Relaxed surfaces of Ta5C14Ti16O9Li (Cm)

Miller indices refer to the conventional cell with roughly a = 5.3 Å, b = 9.2 Å, c = 20.1 Å, beta = 95.0°. A slab's termination, or an adsorbate's site, needn't be the most stable one. Unless it was free, the lattice is the bulk crystal's, which may come from another functional.

A (001) slab (28 C, 2 Li, 18 O, 10 Ta and 32 Ti atoms), relaxed in r2SCAN with the first 52 atoms held:
90
Lattice="5.2887 0 0 0.0004 9.1605 0 0 0 34.9403" pbc="T T F"
Ti 1.771 0.024 12.235
Ti 4.424 1.545 12.235
Ti 1.771 3.068 12.235
Ti 4.415 4.604 12.235
Ti 1.78 6.126 12.235
Ti 4.416 7.648 12.235
O 0.022 0.038 13.592
O 2.634 1.546 13.592
O 0.022 3.054 13.592
O 2.666 4.618 13.592
O 5.278 6.127 13.592
O 2.667 7.634 13.592
Ti 3.537 0.02 14.921
Ti 3.537 3.073 14.921
Ti 0.893 4.6 14.921
Ti 0.893 7.653 14.921
Ti 0.893 1.546 14.997
Ti 3.537 6.127 14.997
C 1.78 0.01 16.08
C 4.407 1.546 16.08
C 1.78 3.083 16.08
C 4.424 4.59 16.08
C 1.763 6.127 16.08
C 4.424 7.663 16.08
Ta 2.722 1.546 17.364
Ta 5.267 3.131 17.364
Ta 2.622 4.542 17.364
Ta 0.078 6.126 17.364
Ta 2.622 7.711 17.364
Ta 5.267 9.122 17.364
C 3.537 0.02 18.714
C 3.537 3.073 18.714
C 0.893 4.6 18.714
C 0.893 7.654 18.714
Ti 4.306 1.547 20.007
Ti 1.831 3.17 20.005
Ti 4.475 4.503 20.007
Ti 1.662 6.127 20.007
Ti 4.475 7.751 20.005
Ti 1.831 9.083 20.007
C 0.019 0.033 21.195
C 2.641 1.546 21.195
C 0.019 3.06 21.195
C 2.664 4.614 21.195
C 5.285 6.126 21.195
C 2.663 7.64 21.195
Ta 3.538 0.017 22.517
Ti 0.894 1.548 22.456
Ta 3.534 3.073 22.517
Ta 0.894 4.597 22.517
Ti 3.538 6.128 22.456
Ta 0.89 7.653 22.517
Li 3.555 6.125 7.726
O 4.383 4.668 8.788
O 1.871 6.126 8.791
O 4.383 7.583 8.788
O 1.776 0.016 8.859
O 4.401 1.546 8.854
O 1.775 3.075 8.859
Ti 2.641 1.545 9.745
Ti 0.003 0.012 9.776
Ti 0.003 3.079 9.776
Ti 2.641 4.583 9.842
Ti 2.641 7.669 9.842
Ti 0.045 6.126 9.858
C 3.545 0.026 11.102
C 0.887 1.546 11.082
C 3.546 3.065 11.102
C 0.884 4.59 11.098
C 3.541 6.126 11.114
C 0.884 7.662 11.098
C 1.766 0.024 23.806
C 4.432 1.544 23.804
C 1.76 3.062 23.781
C 4.418 4.612 23.803
C 1.78 6.13 23.805
C 4.423 7.646 23.817
Ti 2.656 1.522 25.019
Ti 5.276 3.065 25.017
Ti 2.671 4.633 25.021
Ti 0.019 0.021 25.095
Ti 0.01 6.136 25.093
Ti 2.671 7.651 25.103
O 3.543 0.025 26.004
O 3.543 6.122 26.005
O 0.9 7.654 26.012
O 0.927 1.621 26.074
O 3.45 3.075 26.064
O 0.93 4.526 26.07
Li 1.78 3.082 27.134

A (135) slab (70 C, 5 Li, 45 O, 25 Ta and 80 Ti atoms), relaxed in r2SCAN with the first 45 atoms held:
225
Lattice="9.1605 0 0 -3.0328 24.512 0 0 0 23.7994" pbc="T T F"
O 0.047 1.013 11.778
O 3.003 1.015 11.774
O 6.109 0.962 11.849
Ti 4.584 5.642 11.834
Ti 7.667 5.643 11.836
Ti 1.545 5.658 11.815
C 0.019 7.206 11.848
C 3.072 7.206 11.848
C 6.126 7.207 11.849
Ti 1.545 8.648 11.778
Ti 4.604 8.643 11.785
Ti 7.648 8.643 11.785
O 0.038 10.268 11.834
O 3.054 10.268 11.834
C 0.01 13.314 11.83
C 3.082 13.314 11.83
C 6.126 13.304 11.844
Ta 1.546 14.907 11.799
Li 1.561 2.707 11.903
O 6.126 4.365 11.924
O 6.126 10.249 11.861
Ti 1.546 11.918 11.931
Ti 4.6 11.856 11.888
Ti 7.653 11.856 11.888
Ta -1.45 14.849 11.881
Ta 4.542 14.849 11.881
C 0.02 16.48 11.91
C 3.073 16.48 11.91
Ti -1.41 18.075 11.887
Ti 4.503 18.076 11.888
C 0.033 19.528 11.891
C 3.06 19.527 11.891
C 6.126 19.514 11.91
Ta -1.507 21.11 11.94
Ti 1.548 21.062 11.902
Ta 4.597 21.112 11.937
Ti 4.624 24.213 11.95
O 0.074 4.31 12.003
O 3.016 4.308 12.002
Ti 1.547 17.979 12.026
C 0.028 22.67 11.962
C 3.063 22.659 11.957
C 6.128 22.678 11.952
Ti -1.511 24.2 11.969
Ti 1.536 24.206 11.96
O 0.026 3.686 7.313
O 3.004 3.791 7.396
C 0.013 16.407 7.404
C 3.079 16.407 7.404
C 6.126 16.422 7.433
C -0.021 19.539 7.418
C 3.111 19.541 7.417
C 0.016 10.328 7.517
C 3.07 10.307 7.495
C 6.125 10.331 7.509
O 3.064 13.297 7.547
C 6.122 22.533 7.468
C 0.015 22.587 7.524
C 3.074 22.588 7.527
C -0.001 1.09 7.634
C 3.053 1.106 7.626
C 6.088 1.118 7.566
O 6.097 3.808 7.606
O 0.037 7.471 7.648
O 0.024 13.302 7.555
O 6.127 13.343 7.554
Ti -1.515 14.951 7.619
Ti 1.545 14.989 7.634
Ti 4.609 14.954 7.617
Ta -1.407 17.932 7.614
Ta 4.498 17.934 7.614
Ta 1.546 17.99 7.605
Ti 1.545 21.017 7.637
Ti -1.421 21.162 7.627
Ti 4.508 21.166 7.626
Ti 4.567 2.703 7.742
Ti 7.622 2.728 7.746
Li 2.25 5.527 7.739
O 3.034 7.385 7.663
O 6.126 7.5 7.654
Ti 1.548 8.742 7.722
Ti 4.589 8.726 7.712
Ti 7.658 8.711 7.711
Ti 1.555 11.673 7.695
Ti 4.582 11.662 7.686
Ti 7.654 11.654 7.685
Ta -1.499 24.162 7.683
Ti 1.546 24.153 7.681
Ta 4.577 24.175 7.681
Ti 1.523 2.689 7.801
O 4.613 2.536 9.589
O 7.595 2.54 9.597
Li 6.112 4.298 9.643
O 1.516 2.503 9.675
O 1.568 5.872 9.743
Ti 0.01 7.129 9.687
Ti 3.1 7.219 9.732
Ti 6.115 7.187 9.683
C 1.538 8.723 9.731
C 4.606 8.725 9.727
C 7.657 8.726 9.725
Ti 0.034 10.182 9.69
Ti 3.079 10.201 9.68
Ti 6.103 10.193 9.684
O 1.539 11.789 9.714
O 4.611 11.81 9.698
O 7.647 11.798 9.693
Ti 0.023 13.428 9.706
Ti 3.072 13.422 9.705
C -1.497 14.874 9.664
C 1.547 14.856 9.674
C 4.588 14.874 9.664
Ta -0.008 16.42 9.737
Ta 3.098 16.421 9.738
Ta 6.126 16.441 9.657
C -1.504 18.016 9.708
C 4.596 18.016 9.708
Ti -0.029 19.594 9.738
Ti 3.12 19.594 9.738
C 1.545 21.026 9.727
C -1.518 21.055 9.709
C 4.61 21.056 9.709
C -1.519 24.171 9.747
Ti 3.094 1.15 9.809
Ti -0.024 1.161 9.814
O 4.658 5.82 9.832
O 7.6 5.831 9.824
Ti 6.125 13.468 9.762
Ti 6.127 19.523 9.835
Ta 0.039 22.597 9.794
Ta 3.055 22.601 9.789
Ti 6.124 22.57 9.77
C 1.55 24.198 9.774
C 4.602 24.186 9.759
Ti 6.079 1.152 9.851
Ti 3.092 4.232 13.948
Ti 6.137 4.242 13.906
Ti 0.018 7.161 13.936
Ti 3.075 7.16 13.929
Ti 6.132 7.162 13.94
Ti 0.006 4.225 13.957
C 1.55 5.71 14.005
C 4.606 5.708 14
C 7.653 5.706 13.996
O 1.548 8.778 13.981
O 4.6 8.785 13.987
O 7.655 8.783 13.988
C 1.547 11.782 14.013
C 4.587 11.797 14.002
C 7.668 11.797 14
Ta -0.003 13.334 14.045
Ta 3.097 13.334 14.045
Ta 6.127 13.369 13.983
Ti -0.053 16.495 14.031
Ti 3.146 16.493 14.031
Ti 6.128 19.504 14.027
O -1.505 23.942 13.956
O 4.551 24.005 13.959
Li 6.208 1.194 14.083
O 1.552 2.833 14.141
Ti 0.027 10.348 14.059
Ti 3.068 10.349 14.061
Ti 6.126 10.359 14.098
C -1.492 14.934 14.094
C 4.586 14.934 14.093
C 1.546 17.944 14.092
C -1.518 17.968 14.095
C 4.613 17.968 14.096
Ta 0.025 19.534 14.068
Ta 3.067 19.53 14.065
C -1.527 21.108 14.123
C 1.549 21.107 14.099
C 4.615 21.112 14.12
Ti 0.017 22.64 14.061
Ti 3.064 22.658 14.121
O 1.562 24.007 14.072
O 4.663 2.824 14.198
O 7.613 2.807 14.219
Ti 6.128 16.408 14.173
Ti 6.127 22.726 14.175
Ti 1.575 2.666 15.996
Ti 4.628 2.748 16.033
Ti 1.547 5.672 16.033
Ti 4.603 5.688 16.035
Ti 7.665 5.683 16.035
Ti 1.548 8.882 16.024
Ti 4.644 8.865 16.034
Ti 7.609 8.866 16.034
Ti 7.657 2.71 16.065
C 3.08 4.342 16.149
C 0.029 4.368 16.133
O 0.035 7.288 16.116
O 3.068 7.286 16.113
O 6.128 7.301 16.137
Ta -1.449 11.736 16.119
Ta 4.544 11.737 16.121
Ta 1.547 11.847 16.128
Ti 1.554 21.04 16.117
Ti -1.507 21.068 16.113
Ti 4.595 21.065 16.112
O 3.058 22.364 16.113
O 6.125 22.373 16.102
O 0.055 22.452 16.109
Li 0.737 24.358 16.087
O 6.118 1.626 16.248
C 6.131 4.35 16.199
Ti -1.38 14.993 16.167
Ti 4.474 14.995 16.167
Ti 1.548 17.94 16.16
Ta -1.496 18.008 16.184
Ta 4.593 18.009 16.185
C 0.019 10.245 16.268
C 3.076 10.246 16.268
Ti 1.547 14.87 16.276
C 0.032 16.429 16.304
C 3.063 16.429 16.303
C 6.128 16.391 16.311
C 0.021 19.543 16.311
C 3.068 19.529 16.306
C 6.132 19.543 16.327
O 3.125 1.635 16.409
C 6.127 10.273 16.363
C -0.023 13.379 16.387
C 3.118 13.379 16.388
O 0.045 1.783 16.531

A (10-3) slab (70 C, 5 Li, 45 O, 25 Ta and 80 Ti atoms), relaxed in r2SCAN with the first 45 atoms held:
225
Lattice="9.1602 0 0 0 24.4923 0 0 0 23.8105" pbc="T T F"
O 3.109 11.065 11.784
O 6.052 11.065 11.784
Ti 4.58 15.677 11.826
C 3.061 17.197 11.844
C 6.099 17.197 11.844
Ti 4.58 21.889 11.778
Ta 1.585 0.525 11.918
Ta 7.576 0.525 11.918
Ti 1.527 3.519 11.907
Ti 4.58 3.457 11.864
Ti 7.633 3.519 11.907
O 0 5.125 11.933
C 0 8.167 11.942
C 3.054 8.168 11.943
C 6.107 8.168 11.943
O 0 11.01 11.864
Li 4.58 12.682 11.86
Ti 1.533 15.656 11.856
Ti 7.627 15.656 11.856
C 0 17.198 11.865
Ta 1.524 18.755 11.869
Ti 4.58 18.806 11.901
Ta 7.636 18.755 11.869
C 3.066 20.339 11.913
C 6.094 20.339 11.913
C 0 20.353 11.894
Ti 1.624 21.791 11.914
Ti 7.536 21.791 11.914
C 3.054 23.387 11.89
C 6.107 23.387 11.89
Ta 4.58 0.468 12
C 0 2.07 11.953
C 3.044 2.061 11.967
C 6.116 2.061 11.967
O 3.073 5.107 11.959
O 6.088 5.107 11.959
Ti 1.522 6.731 12.007
Ti 4.58 6.727 12.014
Ti 7.638 6.731 12.007
Ti 1.542 9.73 11.953
Ti 4.58 9.718 11.975
Ti 7.618 9.73 11.953
O 3.106 14.343 12.033
O 6.054 14.343 12.033
O 0 14.39 11.964
C 3.009 1.994 7.409
C 6.151 1.994 7.409
C 0 5.105 7.432
O 3.122 13.733 7.41
O 6.038 13.733 7.41
Ti 4.58 0.503 7.519
C 3.051 5.129 7.525
C 6.109 5.129 7.525
O 0 13.738 7.543
C 0 20.324 7.473
C 3.057 20.328 7.496
C 6.103 20.328 7.496
C 3.065 23.436 7.498
C 6.095 23.436 7.498
C 0 23.474 7.49
Ti 1.653 0.378 7.632
Ti 7.507 0.378 7.632
C 0 11.045 7.606
C 3.056 11.029 7.643
C 6.104 11.029 7.643
Ta 1.536 21.856 7.617
Ti 4.58 21.923 7.643
Ta 7.624 21.856 7.617
Ta 4.58 3.527 7.667
Ta 1.583 3.638 7.675
Ta 7.577 3.638 7.675
O 0 8.084 7.65
O 3.065 8.089 7.676
O 6.095 8.089 7.676
O 0 17.507 7.703
O 3.09 17.452 7.695
O 6.071 17.452 7.695
Ti 1.531 18.801 7.687
Ti 4.58 18.818 7.69
Ti 7.63 18.801 7.687
Ti 1.485 6.512 7.757
Ti 4.58 6.491 7.768
Ti 7.675 6.512 7.757
Ti 1.518 9.712 7.75
Ti 4.58 9.687 7.76
Ti 7.642 9.712 7.75
Ti 4.58 12.629 7.818
Ti 1.554 12.706 7.758
Ti 7.606 12.706 7.758
Li 4.58 15.422 7.759
O 1.484 12.573 9.588
O 7.676 12.573 9.588
Ti 0 17.208 9.646
Ti 0 23.458 9.627
C 1.541 0.44 9.705
C 7.619 0.44 9.705
Ti 0 5.016 9.696
Ti 3.059 5.026 9.734
Ti 6.101 5.026 9.734
O 4.58 12.514 9.677
Li 0 14.23 9.661
O 4.58 15.905 9.735
Ti 3.042 17.187 9.697
Ti 6.118 17.187 9.697
C 1.515 18.759 9.682
C 4.58 18.751 9.704
C 7.645 18.759 9.682
Ta 3.061 20.329 9.737
Ta 6.099 20.329 9.737
C 1.517 21.896 9.705
C 4.58 21.922 9.711
C 7.643 21.896 9.705
Ta 0 2.005 9.814
Ta 3.03 2.04 9.751
Ta 6.13 2.04 9.751
C 1.54 3.577 9.794
C 4.58 3.592 9.782
C 7.62 3.577 9.794
O 1.526 6.591 9.804
O 4.58 6.596 9.811
O 7.634 6.591 9.804
Ti 0 8.218 9.847
C 1.519 9.672 9.789
C 4.58 9.657 9.785
C 7.641 9.672 9.789
Ti 3.033 11.138 9.846
Ti 6.127 11.138 9.846
O 1.471 15.868 9.849
O 7.689 15.868 9.849
Ti 0 20.366 9.778
Ti 2.981 23.371 9.769
Ti 6.179 23.371 9.769
Ti 3.046 8.213 9.856
Ti 6.114 8.213 9.856
Ti 0 11.149 9.878
Ti 0 1.909 14.035
O 4.58 9.51 14.043
O 1.469 9.553 13.956
O 7.691 9.553 13.956
Ti 0 14.187 13.954
Ti 3.067 14.215 13.993
Ti 6.093 14.215 13.993
C 4.58 15.688 14.042
Ti 0 17.289 14.04
Ta 3.068 17.273 14.016
Ta 6.092 17.273 14.016
Ti 0 20.345 13.968
C 1.538 0.503 14.135
C 4.58 0.52 14.125
C 7.622 0.503 14.135
Ti 3.056 1.951 14.092
Ti 6.104 1.951 14.092
O 1.518 3.573 14.1
O 4.58 3.589 14.081
O 7.642 3.573 14.1
Ti 0 5.186 14.111
Ti 3.054 5.187 14.107
Ti 6.106 5.187 14.107
C 1.527 6.655 14.067
C 4.58 6.656 14.061
C 7.634 6.655 14.067
Ti 0 8.188 14.108
Ti 3.029 8.209 14.086
Ti 6.131 8.209 14.086
Li 0 11.085 14.125
O 4.58 12.868 14.136
C 1.511 15.68 14.051
C 7.649 15.68 14.051
C 1.516 18.813 14.098
C 4.58 18.84 14.076
C 7.644 18.813 14.098
Ti 3.005 20.274 14.066
Ti 6.155 20.274 14.066
C 1.531 21.852 14.093
C 7.629 21.852 14.093
Ta 0 23.427 14.144
Ta 3.027 23.448 14.064
Ta 6.133 23.448 14.064
O 1.487 12.811 14.201
O 7.673 12.811 14.201
Li 4.58 9.982 16.017
Ti 1.573 12.598 16.041
Ti 7.587 12.598 16.041
Ti 4.58 12.725 16.013
Ti 1.534 3.722 16.11
Ti 4.58 3.707 16.1
Ti 7.626 3.722 16.11
Ti 4.58 6.641 16.07
Ti 1.538 6.665 16.082
Ti 7.623 6.665 16.082
O 0 7.879 16.142
O 3.091 7.946 16.137
O 6.069 7.946 16.137
Ta 1.53 15.685 16.127
Ti 4.58 15.733 16.126
Ta 7.631 15.685 16.127
Ti 1.518 0.425 16.181
Ti 4.58 0.389 16.166
Ti 7.642 0.425 16.181
O 0 2.035 16.243
O 3.059 2.08 16.246
O 6.101 2.08 16.246
O 0 11.567 16.211
C 0 14.23 16.237
C 3.067 14.251 16.181
C 6.093 14.251 16.181
Ti 1.612 18.701 16.18
Ti 7.548 18.701 16.18
Ti 4.58 18.853 16.168
Ta 1.628 21.936 16.188
Ta 4.58 21.879 16.2
Ta 7.532 21.936 16.188
C 0 5.049 16.287
C 3.054 5.06 16.287
C 6.106 5.06 16.287
C 0 17.331 16.337
C 3.045 17.276 16.281
C 6.115 17.276 16.281
O 3.122 11.56 16.381
O 6.038 11.56 16.381
C 3.014 20.329 16.386
C 6.146 20.329 16.386
C 0 23.449 16.367
C 3.047 23.463 16.397
C 6.113 23.463 16.397
